Relaxed crystal structures

Bi2FeGaO6 (P1), relaxed in r2SCAN:
{"group": "P1", "cell": {"a": 3.803, "b": 5.997, "c": 6.045, "alpha": 75.37, "beta": 87.41, "gamma": 87.63}, "sites": [["Bi", "1a", 0, 0, 0], ["Bi", "1a", -0.0481, 0.5094, 0.5075], ["Fe", "1a", 0.5413, 0.5339, 0.0432], ["Ga", "1a", 0.5432, 0.0306, 0.5465], ["O", "1a", 0.0439, 0.0853, 0.6172], ["O", "1a", 0.0398, 0.6073, 0.1015], ["O", "1a", 0.5584, 0.3408, 0.3595], ["O", "1a", 0.5422, 0.8678, 0.8713], ["O", "1a", 0.5845, 0.8217, 0.3719], ["O", "1a", 0.5892, 0.3574, 0.836]]}

Bi2FeGaO6 (R3), relaxed in r2SCAN:
{"group": "R3", "cell": {"a": 5.561, "c": 13.859}, "sites": [["Bi", "3a", 0, 0, 0], ["Bi", "3a", 0, 0, 0.4979], ["Fe", "3a", 0, 0, 0.2228], ["Ga", "3a", 0, 0, 0.7196], ["O", "9b", 0.4477, 0.0203, 0.9522], ["O", "9b", -0.0148, -0.4425, 0.4504]]}

LaBi3Ni4O12 (P1), relaxed in r2SCAN:
{"group": "P1", "cell": {"a": 5.358, "b": 5.506, "c": 7.651, "alpha": 89.93, "beta": 89.87, "gamma": 90.19}, "sites": [["La", "1a", 0.0084, 0.0199, -0.0076], ["Bi", "1a", 0.0239, 0.1161, 0.4831], ["Bi", "1a", 0.5123, 0.6148, 0.4909], ["Bi", "1a", 0.5181, 0.5062, 0.9804], ["Ni", "1a", 0.0163, 0.5627, 0.2446], ["Ni", "1a", 0.017, 0.56, 0.7442], ["Ni", "1a", 0.5196, 0.0582, 0.2463], ["Ni", "1a", 0.5173, 0.0568, 0.7422], ["O", "1a", 0.0924, 0.5694, 0.9887], ["O", "1a", 0.2302, 0.8567, 0.282], ["O", "1a", 0.2213, 0.841, 0.7055], ["O", "1a", 0.3097, 0.337, 0.2875], ["O", "1a", 0.3072, 0.3591, 0.7173], ["O", "1a", 0.4587, 0.084, 0.0012], ["O", "1a", 0.5937, 1.0307, 0.4887], ["O", "1a", 0.7167, 0.7716, 0.2087], ["O", "1a", 0.7302, 0.7618, 0.7802], ["O", "1a", 0.8066, 0.2821, 0.7836], ["O", "1a", 0.8116, 0.2553, 0.2226], ["O", "1a", 0.9419, 0.5376, 0.5009]]}

LaBi3Ni4O12 (P1), relaxed in r2SCANh:
{"group": "P1", "cell": {"a": 5.337, "b": 5.521, "c": 7.648, "alpha": 89.81, "beta": 89.89, "gamma": 90.23}, "sites": [["La", "1a", 0.0083, 0.0191, -0.0093], ["Bi", "1a", 0.0259, 0.1173, 0.4779], ["Bi", "1a", 0.5174, 0.6182, 0.488], ["Bi", "1a", 0.5164, 0.5039, 0.9733], ["Ni", "1a", 0.0172, 0.5631, 0.2432], ["Ni", "1a", 0.0169, 0.5593, 0.7443], ["Ni", "1a", 0.52, 0.0582, 0.2463], ["Ni", "1a", 0.5169, 0.0554, 0.741], ["O", "1a", 0.0892, 0.5719, 0.9852], ["O", "1a", 0.2323, 0.8614, 0.2794], ["O", "1a", 0.219, 0.8351, 0.707], ["O", "1a", 0.3117, 0.3311, 0.2886], ["O", "1a", 0.3043, 0.3618, 0.7227], ["O", "1a", 0.4614, 0.0854, 0.0043], ["O", "1a", 0.5914, 0.0284, 0.4854], ["O", "1a", 0.713, 0.7756, 0.2122], ["O", "1a", 0.7334, 0.7585, 0.7769], ["O", "1a", 0.8062, 0.2875, 0.7858], ["O", "1a", 0.8116, 0.2496, 0.2256], ["O", "1a", 0.9442, 0.5356, 0.5036]]}
